Tetragonal AuIn3P2Se2 from first principles

AuIn3P2Se2 was built from AgIn3P2Se2 (P-4m2; itself a constructed crystal) by replacing Ag by Au.

Our DFT code relaxed the cell in r2SCAN, with our DFT code's soft PAW datasets, plane waves to 500 eV, Gaussian smearing of 0.02 eV. That geometry also served for the hybrid HSE06 (VASP). A copy was also relaxed with PBEsol (our DFT code) and the machine-learned potential MACE-MPA-0.

Computing times, on virtual CPUs of a shared AMD EPYC server
Method | k-points | One run
r2SCAN (our DFT code) | 7×7×2 | 53 s on 1 CPU
r2SCAN (VASP) | 7×7×2 | not given
PBEsol (our DFT code) | 7×7×2 | 29 s on 1 CPU
r2SCAN+D3(BJ) (GPAW) | 7×7×2 | not given
OFR2 (VASP) | 7×7×2 | not given
HSE06 (VASP) | 4×4×1 | not given
MACE-MPA-0 | n/a | under 1 s on 1 CPU
One run is the wall time to compute the 8-atom cell from scratch, at fixed geometry with those k-points, plus any analysis of its bands, orbitals and charges, which differs between methods.

A machine-learned potential finds that this structure, once disturbed, distorts and gains at least 41 meV per atom. The formation energy's elemental references include orthorhombic P.

Tetragonal, P-4m2 (No. 115), with a = 4.207 Å, c = 12.079 Å
P 2g (0, 1/2, 0.3784)
Se 2g (1/2, 0, 0.1272)
Au 1a (0, 0, 0)
In 1d (0, 0, 1/2), 2f (1/2, 1/2, 0.2578)

Au has 4 Se at 2.60 Å.

Method | Band gap (eV) | Formation energy (eV/atom) | Volume per atom (Å³) | Highest TO phonon at Γ (cm⁻¹)
r2SCAN | 0.00 | −0.370 | 26.73 | 320
HSE06 | 0.26 | n/a | n/a | n/a
PBEsol | 0.00 | −0.224 | 26.27 | 313
MACE-MPA-0 | n/a | −0.269 | 27.63 | 304

It has no band gap in r2SCAN.

At 0 K, r2SCAN finds a vibration that is very soft or unstable.